Relaxed crystal structures

PbAcBi11Sc10TiO36 (P1), relaxed in r2SCAN:
{"group": "P1", "cell": {"a": 15.167, "b": 5.832, "c": 10.104, "alpha": 89.79, "beta": 107.84, "gamma": 79.18}, "sites": [["Ac", "1a", 0.0843, 0.1996, 0.6264], ["Bi", "1a", 0.4254, 0.4696, 0.6306], ["Pb", "1a", 0.7482, 0.8526, 0.617], ["Bi", "1a", 0.9012, 0.2589, 0.8766], ["Bi", "1a", 0.2528, 0.5464, 0.8674], ["Bi", "1a", 0.578, 0.8921, 0.865], ["Bi", "1a", 0.9102, 0.8629, 0.3691], ["Bi", "1a", 0.2417, 0.195, 0.3683], ["Bi", "1a", 0.5752, 0.5269, 0.3582], ["Bi", "1a", 0.0898, 0.7827, 0.1374], ["Bi", "1a", 0.4259, 0.1014, 0.137], ["Bi", "1a", 0.7571, 0.4255, 0.1248], ["Bi", "1a", 0.9987, 0.7523, 0.7581], ["Sc", "1a", 0.173, 0.1513, 0.0061], ["Sc", "1a", 0.4997, 0.5011, 0.9973], ["Sc", "1a", 0.8296, 0.8379, 0.0007], ["Ti", "1a", 0.8232, 0.3524, 0.4966], ["Sc", "1a", 0.168, 0.6742, 0.5045], ["Sc", "1a", 0.5001, 0.9981, 0.4984], ["Sc", "1a", 0.9956, 0.2524, 0.25], ["Sc", "1a", 0.3344, 0.5766, 0.2512], ["Sc", "1a", 0.6656, 0.9119, 0.2471], ["Sc", "1a", 0.3341, 0.0742, 0.7459], ["Sc", "1a", 0.6687, 0.4264, 0.7449], ["O", "1a", 0.0615, 0.1634, 0.0969], ["O", "1a", 0.3884, 0.4864, 0.082], ["O", "1a", 0.7191, 0.8186, 0.084], ["O", "1a", 0.9372, 0.217, 0.4193], ["O", "1a", 0.276, 0.5393, 0.4149], ["O", "1a", 0.6114, 0.8735, 0.4142], ["O", "1a", 0.9464, 0.8778, 0.9447], ["O", "1a", 0.2847, 0.164, 0.9185], ["O", "1a", 0.6119, 0.5115, 0.9148], ["O", "1a", 0.0527, 0.7717, 0.5772], ["O", "1a", 0.3876, 0.1253, 0.5789], ["O", "1a", 0.7242, 0.4221, 0.5753], ["O", "1a", 0.1033, 0.96, 0.8477], ["O", "1a", 0.425, 0.3294, 0.8295], ["O", "1a", 0.7735, 0.6265, 0.8419], ["O", "1a", 0.9048, 0.1395, 0.6698], ["O", "1a", 0.2298, 0.4008, 0.6629], ["O", "1a", 0.5725, 0.7489, 0.6651], ["O", "1a", 0.89, 0.0471, 0.1645], ["O", "1a", 0.242, 0.3371, 0.1684], ["O", "1a", 0.5589, 0.7006, 0.1592], ["O", "1a", 0.0864, 0.9121, 0.336], ["O", "1a", 0.4373, 0.2548, 0.3365], ["O", "1a", 0.7479, 0.5495, 0.3242], ["O", "1a", 0.1054, 0.3906, 0.385], ["O", "1a", 0.4401, 0.7438, 0.3678], ["O", "1a", 0.7732, 0.0612, 0.3786], ["O", "1a", 0.8935, 0.5278, 0.1375], ["O", "1a", 0.2298, 0.8469, 0.1413], ["O", "1a", 0.5618, 0.1888, 0.1329], ["O", "1a", 0.8772, 0.5972, 0.5618], ["O", "1a", 0.232, 0.9114, 0.6292], ["O", "1a", 0.5604, 0.2549, 0.6343], ["O", "1a", 0.1175, 0.4477, 0.8628], ["O", "1a", 0.4425, 0.8151, 0.8627], ["O", "1a", 0.7705, 0.1501, 0.8657]]}

AcBi12Sc11O36 (P1), relaxed in r2SCANh:
{"group": "P1", "cell": {"a": 15.204, "b": 5.827, "c": 10.102, "alpha": 89.7, "beta": 107.78, "gamma": 79.51}, "sites": [["Ac", "1a", 0.0884, 0.1897, 0.6295], ["Bi", "1a", 0.4239, 0.4681, 0.6304], ["Bi", "1a", 0.7442, 0.8144, 0.6203], ["Bi", "1a", 0.9053, 0.2535, 0.8795], ["Bi", "1a", 0.2527, 0.5426, 0.8651], ["Bi", "1a", 0.5769, 0.8951, 0.8644], ["Bi", "1a", 0.9077, 0.8638, 0.37], ["Bi", "1a", 0.241, 0.1952, 0.3664], ["Bi", "1a", 0.5731, 0.5299, 0.3576], ["Bi", "1a", 0.091, 0.7841, 0.1382], ["Bi", "1a", 0.4257, 0.104, 0.1364], ["Bi", "1a", 0.7563, 0.4326, 0.1258], ["Bi", "1a", 0.9999, 0.7493, 0.7581], ["Sc", "1a", 0.1747, 0.1486, 0.0056], ["Sc", "1a", 0.4988, 0.5026, 0.9971], ["Sc", "1a", 0.8297, 0.8446, 0.0019], ["Sc", "1a", 0.8249, 0.3428, 0.4927], ["Sc", "1a", 0.1681, 0.6708, 0.5034], ["Sc", "1a", 0.4993, 0.9999, 0.4985], ["Sc", "1a", 0.996, 0.2515, 0.25], ["Sc", "1a", 0.3343, 0.5758, 0.2514], ["Sc", "1a", 0.6649, 0.9123, 0.2436], ["Sc", "1a", 0.3351, 0.0711, 0.7465], ["Sc", "1a", 0.6656, 0.4225, 0.7483], ["O", "1a", 0.0617, 0.1613, 0.0955], ["O", "1a", 0.3888, 0.4855, 0.0834], ["O", "1a", 0.7177, 0.8216, 0.0781], ["O", "1a", 0.9425, 0.2145, 0.4208], ["O", "1a", 0.2768, 0.5364, 0.4155], ["O", "1a", 0.6119, 0.8739, 0.4143], ["O", "1a", 0.9449, 0.8839, 0.9434], ["O", "1a", 0.2865, 0.1619, 0.9189], ["O", "1a", 0.6107, 0.5169, 0.9145], ["O", "1a", 0.054, 0.7647, 0.5783], ["O", "1a", 0.3887, 0.1245, 0.5803], ["O", "1a", 0.7157, 0.4623, 0.5796], ["O", "1a", 0.1078, 0.9519, 0.8507], ["O", "1a", 0.4245, 0.3303, 0.8291], ["O", "1a", 0.7703, 0.6483, 0.8329], ["O", "1a", 0.9119, 0.1369, 0.679], ["O", "1a", 0.231, 0.3966, 0.662], ["O", "1a", 0.5728, 0.7542, 0.6659], ["O", "1a", 0.892, 0.0421, 0.1678], ["O", "1a", 0.2419, 0.3376, 0.1687], ["O", "1a", 0.5587, 0.6999, 0.1595], ["O", "1a", 0.0898, 0.912, 0.3357], ["O", "1a", 0.4368, 0.254, 0.3365], ["O", "1a", 0.7496, 0.5693, 0.3181], ["O", "1a", 0.1065, 0.3908, 0.3818], ["O", "1a", 0.4413, 0.742, 0.3686], ["O", "1a", 0.7712, 0.0675, 0.3696], ["O", "1a", 0.8921, 0.5273, 0.1354], ["O", "1a", 0.2302, 0.8479, 0.1457], ["O", "1a", 0.5598, 0.1884, 0.1296], ["O", "1a", 0.8675, 0.6421, 0.5745], ["O", "1a", 0.2336, 0.905, 0.6307], ["O", "1a", 0.5591, 0.2579, 0.6346], ["O", "1a", 0.1208, 0.4386, 0.8616], ["O", "1a", 0.4428, 0.8152, 0.8629], ["O", "1a", 0.7718, 0.1603, 0.8681]]}

SrBi12Sc10HfO36 (P1), relaxed in r2SCANh:
{"group": "P1", "cell": {"a": 15.203, "b": 5.821, "c": 10.102, "alpha": 89.94, "beta": 107.81, "gamma": 79.42}, "sites": [["Sr", "1a", 0.0864, 0.1921, 0.6325], ["Bi", "1a", 0.4263, 0.4676, 0.633], ["Bi", "1a", 0.7437, 0.8172, 0.6211], ["Bi", "1a", 0.9055, 0.253, 0.8795], ["Bi", "1a", 0.251, 0.5454, 0.8691], ["Bi", "1a", 0.5755, 0.8961, 0.8644], ["Bi", "1a", 0.9054, 0.8688, 0.3693], ["Bi", "1a", 0.2414, 0.1908, 0.3634], ["Bi", "1a", 0.5747, 0.5302, 0.3578], ["Bi", "1a", 0.091, 0.7836, 0.133], ["Bi", "1a", 0.4251, 0.1036, 0.1363], ["Bi", "1a", 0.7561, 0.4341, 0.1261], ["Bi", "1a", 0.0009, 0.752, 0.7564], ["Sc", "1a", 0.1739, 0.1486, 0.0026], ["Sc", "1a", 0.4983, 0.5028, 0.9971], ["Sc", "1a", 0.8304, 0.8434, 0.0022], ["Sc", "1a", 0.8264, 0.345, 0.4939], ["Hf", "1a", 0.1673, 0.6722, 0.5053], ["Sc", "1a", 0.4987, -0.0009, 0.4986], ["Sc", "1a", 0.9961, 0.2522, 0.253], ["Sc", "1a", 0.3351, 0.5755, 0.252], ["Sc", "1a", 0.6642, 0.9141, 0.2433], ["Sc", "1a", 0.3333, 0.0742, 0.7455], ["Sc", "1a", 0.6665, 0.4225, 0.7491], ["O", "1a", 0.0625, 0.1597, 0.0972], ["O", "1a", 0.3884, 0.4861, 0.0837], ["O", "1a", 0.7184, 0.8218, 0.0791], ["O", "1a", 0.9426, 0.2139, 0.4211], ["O", "1a", 0.2757, 0.5385, 0.4159], ["O", "1a", 0.6114, 0.8755, 0.4143], ["O", "1a", 0.945, 0.8806, 0.9412], ["O", "1a", 0.2867, 0.1637, 0.9187], ["O", "1a", 0.6104, 0.5172, 0.9149], ["O", "1a", 0.0548, 0.7616, 0.5742], ["O", "1a", 0.3875, 0.1266, 0.5793], ["O", "1a", 0.7147, 0.4643, 0.5791], ["O", "1a", 0.1081, 0.9494, 0.8524], ["O", "1a", 0.426, 0.3264, 0.829], ["O", "1a", 0.7705, 0.6472, 0.8331], ["O", "1a", 0.9086, 0.1361, 0.679], ["O", "1a", 0.229, 0.4008, 0.6619], ["O", "1a", 0.5714, 0.7529, 0.6664], ["O", "1a", 0.8945, 0.0382, 0.1681], ["O", "1a", 0.2431, 0.336, 0.169], ["O", "1a", 0.5579, 0.7019, 0.1587], ["O", "1a", 0.0941, 0.9092, 0.3359], ["O", "1a", 0.4361, 0.2534, 0.3371], ["O", "1a", 0.748, 0.5706, 0.3181], ["O", "1a", 0.108, 0.3969, 0.3785], ["O", "1a", 0.4415, 0.7412, 0.3692], ["O", "1a", 0.7696, 0.0722, 0.3678], ["O", "1a", 0.8925, 0.5259, 0.1366], ["O", "1a", 0.231, 0.8467, 0.1449], ["O", "1a", 0.5589, 0.1894, 0.1291], ["O", "1a", 0.8656, 0.647, 0.5739], ["O", "1a", 0.2359, 0.898, 0.6262], ["O", "1a", 0.56, 0.2548, 0.6366], ["O", "1a", 0.1211, 0.4458, 0.8688], ["O", "1a", 0.4412, 0.8149, 0.861], ["O", "1a", 0.7722, 0.1601, 0.8697]]}

SrBi12Sc10ZrO36 (P1), relaxed in r2SCANh:
{"group": "P1", "cell": {"a": 15.209, "b": 5.825, "c": 10.107, "alpha": 89.91, "beta": 107.8, "gamma": 79.44}, "sites": [["Sr", "1a", 0.0863, 0.1922, 0.6333], ["Bi", "1a", 0.4265, 0.4666, 0.633], ["Bi", "1a", 0.7435, 0.8169, 0.6212], ["Bi", "1a", 0.9053, 0.2532, 0.8795], ["Bi", "1a", 0.2508, 0.5447, 0.8693], ["Bi", "1a", 0.5757, 0.8954, 0.8643], ["Bi", "1a", 0.905, 0.87, 0.3687], ["Bi", "1a", 0.2416, 0.1915, 0.3626], ["Bi", "1a", 0.5748, 0.5301, 0.358], ["Bi", "1a", 0.091, 0.7839, 0.132], ["Bi", "1a", 0.4253, 0.1033, 0.1362], ["Bi", "1a", 0.7562, 0.4343, 0.1263], ["Bi", "1a", 0.0005, 0.7522, 0.7566], ["Sc", "1a", 0.1738, 0.1487, 0.0026], ["Sc", "1a", 0.4985, 0.5026, 0.9972], ["Sc", "1a", 0.8299, 0.8438, 0.0019], ["Sc", "1a", 0.8266, 0.3455, 0.494], ["Zr", "1a", 0.1673, 0.6734, 0.5056], ["Sc", "1a", 0.4987, 0.9986, 0.4986], ["Sc", "1a", 0.996, 0.2522, 0.2525], ["Sc", "1a", 0.3353, 0.5756, 0.2518], ["Sc", "1a", 0.6642, 0.9139, 0.2433], ["Sc", "1a", 0.3339, 0.0746, 0.7465], ["Sc", "1a", 0.6664, 0.4224, 0.7489], ["O", "1a", 0.062, 0.16, 0.0961], ["O", "1a", 0.3886, 0.4856, 0.0839], ["O", "1a", 0.7182, 0.822, 0.0789], ["O", "1a", 0.9426, 0.2142, 0.421], ["O", "1a", 0.2766, 0.5371, 0.4158], ["O", "1a", 0.6114, 0.875, 0.4142], ["O", "1a", 0.9446, 0.8811, 0.9412], ["O", "1a", 0.287, 0.1635, 0.9195], ["O", "1a", 0.6102, 0.517, 0.9146], ["O", "1a", 0.0544, 0.7626, 0.5749], ["O", "1a", 0.3879, 0.1258, 0.5801], ["O", "1a", 0.7148, 0.4643, 0.5792], ["O", "1a", 0.1084, 0.9477, 0.8533], ["O", "1a", 0.4261, 0.3264, 0.8293], ["O", "1a", 0.7701, 0.6478, 0.8331], ["O", "1a", 0.909, 0.1363, 0.6792], ["O", "1a", 0.2294, 0.3995, 0.6629], ["O", "1a", 0.5714, 0.7526, 0.6662], ["O", "1a", 0.8934, 0.0398, 0.1677], ["O", "1a", 0.2424, 0.338, 0.1683], ["O", "1a", 0.5584, 0.7009, 0.1591], ["O", "1a", 0.0927, 0.9091, 0.334], ["O", "1a", 0.4357, 0.2524, 0.3369], ["O", "1a", 0.7486, 0.5712, 0.3184], ["O", "1a", 0.1081, 0.3947, 0.3774], ["O", "1a", 0.4417, 0.7405, 0.3693], ["O", "1a", 0.7695, 0.0729, 0.3677], ["O", "1a", 0.8924, 0.5265, 0.1364], ["O", "1a", 0.2313, 0.8481, 0.1458], ["O", "1a", 0.559, 0.189, 0.1293], ["O", "1a", 0.8657, 0.647, 0.5744], ["O", "1a", 0.2359, 0.8989, 0.6275], ["O", "1a", 0.56, 0.2546, 0.6362], ["O", "1a", 0.1208, 0.4443, 0.8677], ["O", "1a", 0.4415, 0.8151, 0.8618], ["O", "1a", 0.772, 0.1602, 0.8693]]}

SrBi12Sc10ZrO36 (P1), relaxed in r2SCAN:
{"group": "P1", "cell": {"a": 15.234, "b": 5.835, "c": 10.126, "alpha": 89.95, "beta": 107.88, "gamma": 79.39}, "sites": [["Sr", "1a", 0.0861, 0.1914, 0.6338], ["Bi", "1a", 0.4262, 0.4682, 0.6325], ["Bi", "1a", 0.7429, 0.8179, 0.6208], ["Bi", "1a", 0.9052, 0.2548, 0.8815], ["Bi", "1a", 0.2497, 0.5474, 0.8696], ["Bi", "1a", 0.5758, 0.8971, 0.8654], ["Bi", "1a", 0.9052, 0.868, 0.3691], ["Bi", "1a", 0.242, 0.1896, 0.3628], ["Bi", "1a", 0.5754, 0.5282, 0.3582], ["Bi", "1a", 0.0913, 0.7819, 0.1314], ["Bi", "1a", 0.4252, 0.1019, 0.1353], ["Bi", "1a", 0.756, 0.4317, 0.1257], ["Bi", "1a", -0.0005, 0.7527, 0.756], ["Sc", "1a", 0.1739, 0.1481, 0.0028], ["Sc", "1a", 0.4981, 0.5033, 0.9971], ["Sc", "1a", 0.8299, 0.8429, 0.0022], ["Sc", "1a", 0.8269, 0.3452, 0.494], ["Zr", "1a", 0.1672, 0.6727, 0.5054], ["Sc", "1a", 0.4986, 0.9985, 0.4987], ["Sc", "1a", 0.996, 0.2513, 0.2525], ["Sc", "1a", 0.3357, 0.5752, 0.2522], ["Sc", "1a", 0.6642, 0.9139, 0.2433], ["Sc", "1a", 0.3336, 0.0755, 0.7468], ["Sc", "1a", 0.6664, 0.4221, 0.7492], ["O", "1a", 0.0613, 0.1605, 0.0947], ["O", "1a", 0.3883, 0.4875, 0.0836], ["O", "1a", 0.7178, 0.8231, 0.0786], ["O", "1a", 0.9426, 0.2149, 0.4209], ["O", "1a", 0.2772, 0.5376, 0.4167], ["O", "1a", 0.6118, 0.8758, 0.4149], ["O", "1a", 0.9449, 0.8782, 0.9415], ["O", "1a", 0.287, 0.1621, 0.9202], ["O", "1a", 0.6105, 0.516, 0.9153], ["O", "1a", 0.0535, 0.7634, 0.573], ["O", "1a", 0.3875, 0.125, 0.5797], ["O", "1a", 0.7148, 0.4628, 0.5789], ["O", "1a", 0.1109, 0.9411, 0.8544], ["O", "1a", 0.4262, 0.3259, 0.8294], ["O", "1a", 0.7712, 0.6445, 0.8337], ["O", "1a", 0.9107, 0.1394, 0.6803], ["O", "1a", 0.2287, 0.3995, 0.663], ["O", "1a", 0.5722, 0.753, 0.6667], ["O", "1a", 0.8928, 0.0413, 0.1668], ["O", "1a", 0.2418, 0.34, 0.1679], ["O", "1a", 0.5573, 0.7038, 0.1588], ["O", "1a", 0.0926, 0.909, 0.3336], ["O", "1a", 0.4358, 0.252, 0.337], ["O", "1a", 0.7476, 0.5703, 0.318], ["O", "1a", 0.108, 0.3944, 0.3773], ["O", "1a", 0.4418, 0.7398, 0.3706], ["O", "1a", 0.7691, 0.0731, 0.3684], ["O", "1a", 0.8928, 0.5267, 0.1365], ["O", "1a", 0.2321, 0.8498, 0.1474], ["O", "1a", 0.5595, 0.1902, 0.1292], ["O", "1a", 0.8657, 0.6489, 0.5725], ["O", "1a", 0.2358, 0.8986, 0.6278], ["O", "1a", 0.5603, 0.2544, 0.6358], ["O", "1a", 0.1195, 0.4415, 0.8666], ["O", "1a", 0.441, 0.8151, 0.8618], ["O", "1a", 0.7714, 0.1582, 0.8694]]}
